Relaxed crystal structures

K2ZnSiTe4 (I-42m), relaxed in r2SCAN+rVV10:
{"group": "I-42m", "cell": {"a": 8.503, "c": 6.9}, "sites": [["K", "4c", 0, 0.5, 0], ["Zn", "2a", 0, 0, 0], ["Si", "2b", 0, 0, 0.5], ["Te", "8i", 0.1633, 0.1633, 0.2661]]}
